Relaxed structures from a DFT study of MoF6 adsorbed on bare monoclinic WO3(001)

They can include metastable forms and reference structures, such as a clean host or a free molecule. Learned potentials proposed many of the starting structures, and made any amorphous part.

A slab (F6MoO96W32), relaxed in r2SCAN+rVV10 with the first 64 atoms held:
135
Lattice="10.4162 0 0 -0.0416 10.4161 0 0 0 37" pbc="T T F"
O 4.424 1.112 5
O 9.318 1.441 5.007
O 9.612 6.32 5
O 4.089 6.649 5.007
W 4.149 1.048 6.661
W 9.277 1.123 6.662
O 8.126 4.812 6.746
O 2.88 4.854 6.699
W 4.048 6.331 6.662
W 9.336 6.256 6.661
O 2.897 10.02 6.746
O 8.067 10.062 6.699
O 2.665 2.281 6.782
O 5.561 5.127 6.781
O 7.852 7.489 6.782
O 0.332 10.335 6.781
O 7.856 2.3 7.171
O 0.109 2.528 7.24
O 5.28 2.561 7.194
O 0.368 5.108 7.168
O 2.628 7.508 7.171
O 5.297 7.737 7.24
O 0.051 7.769 7.194
O 5.555 10.316 7.168
W 1.564 3.659 7.407
W 6.673 3.763 7.408
W 6.751 8.867 7.407
W 1.444 8.971 7.408
O 9.296 0.739 8.964
O 3.805 1.02 8.976
O 4.067 5.947 8.964
O 8.992 6.228 8.976
O 1.916 3.687 9.095
O 6.723 4.072 9.104
O 7.103 8.895 9.095
O 1.494 9.28 9.104
W 4.215 0.994 10.665
W 9.344 1.102 10.664
O 0.459 2.131 10.727
O 5.624 2.179 10.667
O 8.207 2.538 10.728
O 0.05 4.708 10.725
W 9.402 6.202 10.665
W 4.115 6.31 10.664
O 5.646 7.339 10.727
O 0.395 7.387 10.667
O 2.978 7.746 10.728
O 5.237 9.916 10.725
O 3.039 2.491 11.233
O 5.211 4.751 11.222
O 2.626 5.152 11.223
O 8.226 7.699 11.233
O -0.018 9.959 11.222
O 7.813 10.36 11.223
W 1.601 3.622 11.293
W 6.707 3.693 11.293
O 7.883 5.107 11.284
W 6.788 8.83 11.293
W 1.478 8.902 11.293
O 2.654 10.315 11.284
O 4.554 1.029 12.857
O 9.432 1.367 12.868
O 9.741 6.237 12.857
O 4.203 6.575 12.868
O 6.739 3.253 12.977
O 1.2 3.59 12.988
O 1.51 8.461 12.977
O 6.388 8.798 12.987
W 9.462 0.919 14.55
W 4.152 0.989 14.549
O 3.062 4.719 14.549
W 4.233 6.127 14.549
O 2.72 2.129 14.604
O 8.319 4.676 14.62
O 5.74 5.083 14.622
W 9.34 6.198 14.555
O 7.913 7.345 14.611
O 3.094 9.879 14.61
O 8.248 9.929 14.55
O 0.511 10.291 14.622
O 7.969 2.087 15.113
O 5.293 2.491 15.118
O 0.486 5.123 15.124
O 2.742 7.294 15.117
O 0.072 7.699 15.129
O 5.671 10.334 15.117
O 0.132 2.44 15.185
W 6.819 3.512 15.18
W 1.538 3.618 15.175
O 5.322 7.648 15.183
W 1.596 8.723 15.179
W 6.724 8.83 15.179
O 9.438 0.535 16.729
O 4.22 5.745 16.731
O 9.02 6.149 16.749
O 3.835 0.93 16.751
O 1.977 3.585 16.858
O 6.862 3.869 16.882
O 7.138 8.816 16.868
O 1.666 9.109 16.875
W 4.188 0.95 18.44
W 9.499 0.851 18.424
W 4.277 6.06 18.427
W 9.405 6.165 18.434
O 0.431 7.318 18.511
O 0.468 2.05 18.63
O 5.629 2.087 18.629
O 0.17 4.696 18.562
O 5.663 7.262 18.634
O 8.303 2.307 18.67
O 3.09 7.525 18.672
O 5.338 9.919 18.664
O 8.274 7.549 19.048
O 3.074 2.327 19.076
O 5.371 4.696 19.069
O 2.81 5.019 19.093
O 8.055 4.961 19.101
O 0.144 9.9 19.054
O 7.998 10.226 19.108
W 6.899 3.496 19.175
W 1.608 3.574 19.15
W 1.664 8.696 19.159
W 6.805 8.775 19.169
O 2.83 10.175 19.169
O 6.878 3.206 20.84
O 1.271 3.549 20.806
F 9.894 6.106 20.782
O 1.575 8.34 20.809
O 6.51 8.708 20.832
F 7.5 6.16 21.729
F 9.115 8.149 22.113
Mo 9.14 6.369 22.495
F 9.227 4.568 22.747
F 0.408 6.523 23.167
F 8.396 6.647 24.125

A slab (F6MoO96W32), relaxed in r2SCAN+rVV10 with the first 64 atoms held:
135
Lattice="10.4162 0 0 -0.0416 10.4161 0 0 0 37" pbc="T T F"
O 4.424 1.112 5
O 9.318 1.441 5.007
O 9.612 6.32 5
O 4.089 6.649 5.007
W 4.149 1.048 6.661
W 9.277 1.123 6.662
O 8.126 4.812 6.746
O 2.88 4.854 6.699
W 4.048 6.331 6.662
W 9.336 6.256 6.661
O 2.897 10.02 6.746
O 8.067 10.062 6.699
O 2.665 2.281 6.782
O 5.561 5.127 6.781
O 7.852 7.489 6.782
O 0.332 10.335 6.781
O 7.856 2.3 7.171
O 0.109 2.528 7.24
O 5.28 2.561 7.194
O 0.368 5.108 7.168
O 2.628 7.508 7.171
O 5.297 7.737 7.24
O 0.051 7.769 7.194
O 5.555 10.316 7.168
W 1.564 3.659 7.407
W 6.673 3.763 7.408
W 6.751 8.867 7.407
W 1.444 8.971 7.408
O 9.296 0.739 8.964
O 3.805 1.02 8.976
O 4.067 5.947 8.964
O 8.992 6.228 8.976
O 1.916 3.687 9.095
O 6.723 4.072 9.104
O 7.103 8.895 9.095
O 1.494 9.28 9.104
W 4.215 0.994 10.665
W 9.344 1.102 10.664
O 0.459 2.131 10.727
O 5.624 2.179 10.667
O 8.207 2.538 10.728
O 0.05 4.708 10.725
W 9.402 6.202 10.665
W 4.115 6.31 10.664
O 5.646 7.339 10.727
O 0.395 7.387 10.667
O 2.978 7.746 10.728
O 5.237 9.916 10.725
O 3.039 2.491 11.233
O 5.211 4.751 11.222
O 2.626 5.152 11.223
O 8.226 7.699 11.233
O -0.018 9.959 11.222
O 7.813 10.36 11.223
W 1.601 3.622 11.293
W 6.707 3.693 11.293
O 7.883 5.107 11.284
W 6.788 8.83 11.293
W 1.478 8.902 11.293
O 2.654 10.315 11.284
O 4.554 1.029 12.857
O 9.432 1.367 12.868
O 9.741 6.237 12.857
O 4.203 6.575 12.868
O 6.733 3.242 12.973
O 1.202 3.584 12.987
O 1.506 8.459 12.981
O 6.389 8.787 12.986
W 9.46 0.913 14.548
W 4.157 0.976 14.55
O 3.067 4.714 14.544
W 4.242 6.116 14.546
O 8.251 9.92 14.539
O 2.723 2.12 14.608
O 8.324 4.658 14.584
O 5.75 5.08 14.598
W 9.342 6.172 14.561
O 7.924 7.335 14.636
O 3.097 9.871 14.587
O 0.513 10.287 14.618
O 7.965 2.081 15.11
O 5.29 2.49 15.131
O 0.497 5.117 15.116
O 2.743 7.292 15.114
O 0.082 7.695 15.147
O 5.678 10.331 15.095
O 0.132 2.436 15.182
W 6.816 3.505 15.172
W 1.545 3.604 15.175
O 5.324 7.641 15.183
W 1.596 8.714 15.158
W 6.728 8.821 15.176
O 9.419 0.538 16.708
O 3.851 0.888 16.748
O 4.241 5.719 16.715
O 9.025 6.065 16.75
O 1.987 3.564 16.854
O 6.878 3.902 16.863
O 7.119 8.84 16.867
O 1.703 9.135 16.865
O 0.458 7.33 18.272
W 9.464 0.864 18.403
W 4.227 0.964 18.433
W 4.27 6.052 18.409
W 9.452 6.179 18.433
O 5.64 2.101 18.54
O 8.295 2.31 18.593
O 0.199 4.675 18.561
O 5.652 7.26 18.646
O 3.079 7.505 18.574
O 0.465 2.02 18.654
O 5.348 9.925 18.739
O 8.278 7.549 18.955
W 1.652 8.72 18.991
O 0.151 9.869 18.957
O 3.077 2.279 19.083
O 5.391 4.697 19.061
O 2.837 4.986 19.09
O 8.095 4.953 19.147
O 8.016 10.219 19.125
W 6.918 3.54 19.159
W 1.604 3.555 19.158
W 6.816 8.753 19.186
O 2.833 10.122 19.162
F 10.081 6.337 20.553
O 1.425 8.191 20.643
O 6.871 3.144 20.798
O 1.288 3.522 20.812
O 6.569 8.637 20.848
F 9.51 8.662 21.403
F 1.544 6.196 22.039
Mo 0.161 7.38 22.205
F 8.937 6.669 22.591
F 0.93 8.879 22.921
F 0.332 6.913 23.975

A slab (F6MoO96W32), relaxed in r2SCAN+rVV10 with the first 64 atoms held:
135
Lattice="10.4162 0 0 -0.0416 10.4161 0 0 0 37" pbc="T T F"
O 4.424 1.112 5
O 9.318 1.441 5.007
O 9.612 6.32 5
O 4.089 6.649 5.007
W 4.149 1.048 6.661
W 9.277 1.123 6.662
O 8.126 4.812 6.746
O 2.88 4.854 6.699
W 4.048 6.331 6.662
W 9.336 6.256 6.661
O 2.897 10.02 6.746
O 8.067 10.062 6.699
O 2.665 2.281 6.782
O 5.561 5.127 6.781
O 7.852 7.489 6.782
O 0.332 10.335 6.781
O 7.856 2.3 7.171
O 0.109 2.528 7.24
O 5.28 2.561 7.194
O 0.368 5.108 7.168
O 2.628 7.508 7.171
O 5.297 7.737 7.24
O 0.051 7.769 7.194
O 5.555 10.316 7.168
W 1.564 3.659 7.407
W 6.673 3.763 7.408
W 6.751 8.867 7.407
W 1.444 8.971 7.408
O 9.296 0.739 8.964
O 3.805 1.02 8.976
O 4.067 5.947 8.964
O 8.992 6.228 8.976
O 1.916 3.687 9.095
O 6.723 4.072 9.104
O 7.103 8.895 9.095
O 1.494 9.28 9.104
W 4.215 0.994 10.665
W 9.344 1.102 10.664
O 0.459 2.131 10.727
O 5.624 2.179 10.667
O 8.207 2.538 10.728
O 0.05 4.708 10.725
W 9.402 6.202 10.665
W 4.115 6.31 10.664
O 5.646 7.339 10.727
O 0.395 7.387 10.667
O 2.978 7.746 10.728
O 5.237 9.916 10.725
O 3.039 2.491 11.233
O 5.211 4.751 11.222
O 2.626 5.152 11.223
O 8.226 7.699 11.233
O -0.018 9.959 11.222
O 7.813 10.36 11.223
W 1.601 3.622 11.293
W 6.707 3.693 11.293
O 7.883 5.107 11.284
W 6.788 8.83 11.293
W 1.478 8.902 11.293
O 2.654 10.315 11.284
O 4.554 1.029 12.857
O 9.432 1.367 12.868
O 9.741 6.237 12.857
O 4.203 6.575 12.868
O 6.738 3.253 12.977
O 1.201 3.59 12.988
O 1.51 8.462 12.977
O 6.387 8.798 12.988
W 9.462 0.919 14.549
W 4.233 6.128 14.55
W 9.339 6.197 14.549
O 8.249 9.927 14.548
W 4.153 0.99 14.555
O 2.726 2.136 14.611
O 3.06 4.721 14.55
O 8.323 4.671 14.61
O 5.739 5.083 14.622
O 7.907 7.337 14.604
O 3.09 9.884 14.62
O 0.511 10.292 14.623
O 7.971 2.086 15.117
O 5.301 2.491 15.129
O 0.484 5.126 15.116
O 2.739 7.295 15.113
O 0.064 7.699 15.118
O 5.673 10.331 15.124
O 0.134 2.44 15.183
W 6.824 3.515 15.18
W 1.537 3.622 15.178
O 5.319 7.648 15.185
W 1.59 8.72 15.18
W 6.726 8.826 15.175
O 9.449 0.537 16.731
O 3.833 0.941 16.749
O 4.209 5.744 16.729
O 9.023 6.138 16.75
O 1.951 3.608 16.868
O 6.895 3.901 16.876
O 7.164 8.793 16.858
O 1.633 9.078 16.882
W 9.505 0.853 18.426
W 4.218 0.956 18.434
W 4.269 6.059 18.424
W 9.376 6.157 18.439
O 5.659 2.11 18.511
O 0.475 2.054 18.633
O 0.4 7.295 18.629
O 5.655 7.258 18.63
O 5.357 9.904 18.562
O 8.319 2.317 18.672
O 0.151 4.711 18.663
O 3.074 7.516 18.67
O 3.087 2.341 19.048
O 5.372 4.693 19.055
O 2.811 5.018 19.108
O 8.261 7.535 19.077
O 0.142 9.905 19.069
O 2.825 10.17 19.102
O 7.997 10.227 19.093
W 6.892 3.489 19.16
W 1.618 3.566 19.169
O 8.059 4.967 19.169
W 1.669 8.705 19.176
W 6.795 8.781 19.15
F 4.708 0.897 20.784
O 6.804 3.133 20.81
O 1.322 3.5 20.832
O 1.649 8.414 20.84
O 6.459 8.756 20.806
F 2.317 0.957 21.733
F 3.931 2.952 22.096
Mo 3.958 1.175 22.495
F 4.005 9.793 22.766
F 5.643 1.335 23.163
F 3.215 1.469 24.122

A slab (F6MoO96W32), relaxed in r2SCAN+rVV10 with the first 64 atoms held:
135
Lattice="10.4162 0 0 -0.0416 10.4161 0 0 0 37" pbc="T T F"
O 4.424 1.112 5
O 9.318 1.441 5.007
O 9.612 6.32 5
O 4.089 6.649 5.007
W 4.149 1.048 6.661
W 9.277 1.123 6.662
O 8.126 4.812 6.746
O 2.88 4.854 6.699
W 4.048 6.331 6.662
W 9.336 6.256 6.661
O 2.897 10.02 6.746
O 8.067 10.062 6.699
O 2.665 2.281 6.782
O 5.561 5.127 6.781
O 7.852 7.489 6.782
O 0.332 10.335 6.781
O 7.856 2.3 7.171
O 0.109 2.528 7.24
O 5.28 2.561 7.194
O 0.368 5.108 7.168
O 2.628 7.508 7.171
O 5.297 7.737 7.24
O 0.051 7.769 7.194
O 5.555 10.316 7.168
W 1.564 3.659 7.407
W 6.673 3.763 7.408
W 6.751 8.867 7.407
W 1.444 8.971 7.408
O 9.296 0.739 8.964
O 3.805 1.02 8.976
O 4.067 5.947 8.964
O 8.992 6.228 8.976
O 1.916 3.687 9.095
O 6.723 4.072 9.104
O 7.103 8.895 9.095
O 1.494 9.28 9.104
W 4.215 0.994 10.665
W 9.344 1.102 10.664
O 0.459 2.131 10.727
O 5.624 2.179 10.667
O 8.207 2.538 10.728
O 0.05 4.708 10.725
W 9.402 6.202 10.665
W 4.115 6.31 10.664
O 5.646 7.339 10.727
O 0.395 7.387 10.667
O 2.978 7.746 10.728
O 5.237 9.916 10.725
O 3.039 2.491 11.233
O 5.211 4.751 11.222
O 2.626 5.152 11.223
O 8.226 7.699 11.233
O -0.018 9.959 11.222
O 7.813 10.36 11.223
W 1.601 3.622 11.293
W 6.707 3.693 11.293
O 7.883 5.107 11.284
W 6.788 8.83 11.293
W 1.478 8.902 11.293
O 2.654 10.315 11.284
O 4.554 1.029 12.857
O 9.432 1.367 12.868
O 9.741 6.237 12.857
O 4.203 6.575 12.868
O 6.732 3.242 12.973
O 1.203 3.584 12.987
O 1.505 8.459 12.981
O 6.39 8.786 12.986
W 9.459 0.913 14.548
W 4.157 0.974 14.55
O 3.068 4.713 14.545
W 4.241 6.117 14.546
O 8.251 9.919 14.537
O 2.724 2.118 14.61
O 8.324 4.657 14.584
O 5.749 5.08 14.599
W 9.342 6.17 14.561
O 7.924 7.333 14.637
O 3.097 9.869 14.587
O 0.513 10.287 14.618
O 7.964 2.081 15.109
O 5.289 2.489 15.132
O 0.497 5.117 15.115
O 2.741 7.293 15.114
O 0.081 7.695 15.146
O 5.68 10.33 15.093
O 0.132 2.435 15.182
W 6.815 3.505 15.172
W 1.546 3.602 15.174
O 5.323 7.642 15.183
W 1.594 8.714 15.158
W 6.729 8.819 15.177
O 9.415 0.538 16.706
O 3.858 0.88 16.748
O 4.241 5.724 16.717
O 9.028 6.061 16.749
O 1.989 3.562 16.853
O 6.876 3.903 16.862
O 7.119 8.839 16.868
O 1.699 9.136 16.865
O 0.463 7.325 18.27
W 9.459 0.87 18.4
W 4.233 0.956 18.434
W 4.265 6.058 18.411
W 9.459 6.171 18.432
O 5.642 2.098 18.541
O 0.466 2.017 18.648
O 8.295 2.315 18.589
O 0.2 4.669 18.558
O 5.657 7.257 18.649
O 3.079 7.508 18.573
O 5.349 9.919 18.747
O 8.289 7.551 18.957
W 1.643 8.724 18.99
O 0.143 9.869 18.962
O 3.081 2.276 19.081
O 5.387 4.697 19.064
O 2.836 4.984 19.087
O 8.092 4.956 19.146
O 8.014 10.222 19.127
W 1.611 3.548 19.158
W 6.912 3.545 19.16
W 6.824 8.747 19.187
O 2.829 10.123 19.16
F 10.078 6.329 20.556
O 1.418 8.193 20.638
O 6.871 3.146 20.798
O 1.29 3.508 20.81
O 6.588 8.63 20.851
F 9.591 8.469 21.558
F 1.788 6.122 21.944
Mo 0.334 7.215 22.236
F 10.026 5.637 22.803
F 1.609 8.236 23.059
F 9.908 7.693 23.8

A slab (F6MoO96W32), relaxed in r2SCAN+rVV10 with the first 64 atoms held:
135
Lattice="10.4162 0 0 -0.0416 10.4161 0 0 0 37" pbc="T T F"
O 4.424 1.112 5
O 9.318 1.441 5.007
O 9.612 6.32 5
O 4.089 6.649 5.007
W 4.149 1.048 6.661
W 9.277 1.123 6.662
O 8.126 4.812 6.746
O 2.88 4.854 6.699
W 4.048 6.331 6.662
W 9.336 6.256 6.661
O 2.897 10.02 6.746
O 8.067 10.062 6.699
O 2.665 2.281 6.782
O 5.561 5.127 6.781
O 7.852 7.489 6.782
O 0.332 10.335 6.781
O 7.856 2.3 7.171
O 0.109 2.528 7.24
O 5.28 2.561 7.194
O 0.368 5.108 7.168
O 2.628 7.508 7.171
O 5.297 7.737 7.24
O 0.051 7.769 7.194
O 5.555 10.316 7.168
W 1.564 3.659 7.407
W 6.673 3.763 7.408
W 6.751 8.867 7.407
W 1.444 8.971 7.408
O 9.296 0.739 8.964
O 3.805 1.02 8.976
O 4.067 5.947 8.964
O 8.992 6.228 8.976
O 1.916 3.687 9.095
O 6.723 4.072 9.104
O 7.103 8.895 9.095
O 1.494 9.28 9.104
W 4.215 0.994 10.665
W 9.344 1.102 10.664
O 0.459 2.131 10.727
O 5.624 2.179 10.667
O 8.207 2.538 10.728
O 0.05 4.708 10.725
W 9.402 6.202 10.665
W 4.115 6.31 10.664
O 5.646 7.339 10.727
O 0.395 7.387 10.667
O 2.978 7.746 10.728
O 5.237 9.916 10.725
O 3.039 2.491 11.233
O 5.211 4.751 11.222
O 2.626 5.152 11.223
O 8.226 7.699 11.233
O -0.018 9.959 11.222
O 7.813 10.36 11.223
W 1.601 3.622 11.293
W 6.707 3.693 11.293
O 7.883 5.107 11.284
W 6.788 8.83 11.293
W 1.478 8.902 11.293
O 2.654 10.315 11.284
O 4.554 1.029 12.857
O 9.432 1.367 12.868
O 9.741 6.237 12.857
O 4.203 6.575 12.868
O 6.738 3.253 12.977
O 1.201 3.589 12.988
O 1.509 8.462 12.977
O 6.388 8.797 12.988
W 9.461 0.92 14.55
W 4.232 6.128 14.55
W 9.34 6.196 14.55
O 8.249 9.927 14.548
W 4.153 0.989 14.555
O 2.726 2.136 14.612
O 3.06 4.721 14.55
O 8.322 4.671 14.609
O 5.739 5.083 14.623
O 7.908 7.336 14.606
O 3.09 9.883 14.62
O 0.511 10.292 14.623
O 7.971 2.086 15.116
O 5.301 2.491 15.13
O 0.485 5.125 15.116
O 2.739 7.295 15.112
O 0.064 7.699 15.119
O 5.674 10.331 15.123
O 0.134 2.44 15.183
W 6.823 3.516 15.18
W 1.538 3.62 15.179
O 5.319 7.648 15.185
W 1.589 8.721 15.18
W 6.726 8.825 15.175
O 9.446 0.539 16.731
O 3.835 0.937 16.749
O 4.206 5.745 16.729
O 9.024 6.135 16.75
O 1.952 3.607 16.868
O 6.894 3.901 16.876
O 7.165 8.793 16.858
O 1.633 9.078 16.881
W 9.502 0.857 18.426
W 4.222 0.95 18.433
W 4.266 6.063 18.424
W 9.38 6.152 18.439
O 5.659 2.11 18.511
O 0.475 2.054 18.631
O 0.399 7.296 18.628
O 5.655 7.258 18.628
O 5.359 9.902 18.561
O 8.316 2.318 18.671
O 0.153 4.709 18.662
O 3.072 7.516 18.668
O 3.088 2.338 19.05
O 5.371 4.695 19.056
O 2.811 5.017 19.109
O 8.262 7.532 19.078
O 0.141 9.907 19.07
O 2.826 10.169 19.102
O 7.997 10.226 19.094
W 6.888 3.492 19.16
W 1.624 3.562 19.169
O 8.059 4.966 19.169
W 1.664 8.708 19.176
W 6.801 8.777 19.151
F 4.709 0.894 20.782
O 6.801 3.134 20.81
O 1.324 3.497 20.831
O 1.646 8.415 20.84
O 6.461 8.753 20.806
F 2.317 0.95 21.731
F 3.932 2.94 22.108
Mo 3.957 1.161 22.495
F 4.002 9.777 22.753
F 5.642 1.316 23.165
F 3.215 1.444 24.124
